Relaxed crystal structures

GeTe (R3m), relaxed in r2SCAN+D4:
{"group": "R3m", "cell": {"a": 4.178, "c": 11.107}, "sites": [["Ge", "3a", 0, 0, 0.2365], ["Te", "3a", 0, 0, 0.7738]]}

YbGe2As2 (R-3m), relaxed in r2SCAN+D4:
{"group": "R-3m", "cell": {"a": 3.944, "c": 24.322}, "sites": [["Yb", "3a", 0, 0, 0], ["Ge", "6c", 0, 0, 0.2072], ["As", "6c", 0, 0, 0.4085]]}

Ge4As2Te (R-3m), relaxed in r2SCAN+D4:
{"group": "R-3m", "cell": {"a": 3.938, "c": 33.542}, "sites": [["Te", "3a", 0, 0, 0], ["Ge", "6c", 0, 0, 0.2795], ["Ge", "6c", 0, 0, 0.1398], ["As", "6c", 0, 0, 0.434]]}

Ge3AsTe4 (R-3m), relaxed in r2SCAN+D4:
{"group": "R-3m", "cell": {"a": 8.024, "c": 24.35}, "sites": [["As", "6c", 0, 0, 0.208], ["Ge", "18h", 0.5017, 0.4983, 0.2026], ["Te", "6c", 0, 0, 0.4029], ["Te", "18h", 0.5067, 0.4933, 0.4012]]}

YGeAsTe (R3m), relaxed in r2SCAN+D4:
{"group": "R3m", "cell": {"a": 4.13, "c": 21.631}, "sites": [["Te", "3a", 0, 0, 0], ["Y", "3a", 0, 0, 0.7529], ["As", "3a", 0, 0, 0.4993], ["Ge", "3a", 0, 0, 0.2275]]}

GeSi4As (R-3m), relaxed in r2SCAN+D4:
{"group": "R-3m", "cell": {"a": 3.861, "c": 57.332}, "sites": [["Si", "6c", 0, 0, 0.0205], ["Si", "6c", 0, 0, 0.2994], ["Si", "6c", 0, 0, 0.2584], ["Si", "6c", 0, 0, 0.4215], ["As", "6c", 0, 0, 0.4626], ["Ge", "6c", 0, 0, 0.1496]]}

GeSi4As (R-3m), relaxed in r2SCAN+rVV10:
{"group": "R-3m", "cell": {"a": 3.865, "c": 57.365}, "sites": [["Si", "6c", 0, 0, 0.0205], ["Si", "6c", 0, 0, 0.2994], ["Si", "6c", 0, 0, 0.2583], ["Si", "6c", 0, 0, 0.4216], ["As", "6c", 0, 0, 0.4627], ["Ge", "6c", 0, 0, 0.1497]]}

GeSi4As (R-3m), relaxed in r2SCAN+D4:
{"group": "R-3m", "cell": {"a": 3.84, "c": 56.673}, "sites": [["Ge", "6c", 0, 0, 0.0216], ["Si", "6c", 0, 0, 0.2973], ["Si", "6c", 0, 0, 0.2559], ["Si", "6c", 0, 0, 0.4243], ["As", "6c", 0, 0, 0.466], ["Si", "6c", 0, 0, 0.1521]]}

GeSi4As (R-3m), relaxed in r2SCAN+D4:
{"group": "R-3m", "cell": {"a": 3.822, "c": 60.707}, "sites": [["Si", "6c", 0, 0, 0.0194], ["Si", "6c", 0, 0, 0.301], ["Si", "6c", 0, 0, 0.2622], ["Si", "6c", 0, 0, 0.4174], ["Ge", "6c", 0, 0, 0.4568], ["As", "6c", 0, 0, 0.1416]]}

GeSi3As (P-3m1), relaxed in r2SCAN+D4:
{"group": "P-3m1", "cell": {"a": 3.867, "c": 15.968}, "sites": [["Si", "2d", "1/3", "2/3", 0.0239], ["Si", "2d", "1/3", "2/3", 0.1713], ["Si", "2c", 0, 0, 0.2184], ["As", "2c", 0, 0, 0.366], ["Ge", "2d", "1/3", "2/3", 0.5612]]}

GeSi4As (I41/a), relaxed in r2SCAN+D4:
{"group": "I4_1/a", "origin": 1, "cell": {"a": 8.595, "c": 27.201}, "sites": [["As", "16f", 0.1807, 0.906, 0.0469], ["Ge", "16f", 0.3968, 0.2962, 0.0497], ["Si", "16f", 0.3962, 0.8044, 0.0018], ["Si", "16f", 0.2985, 0.0918, 0.1004], ["Si", "16f", 0.8981, 0.302, 0.1002], ["Si", "8e", 0, 0, 0.2011], ["Si", "8e", 0, 0, 0.4]]}
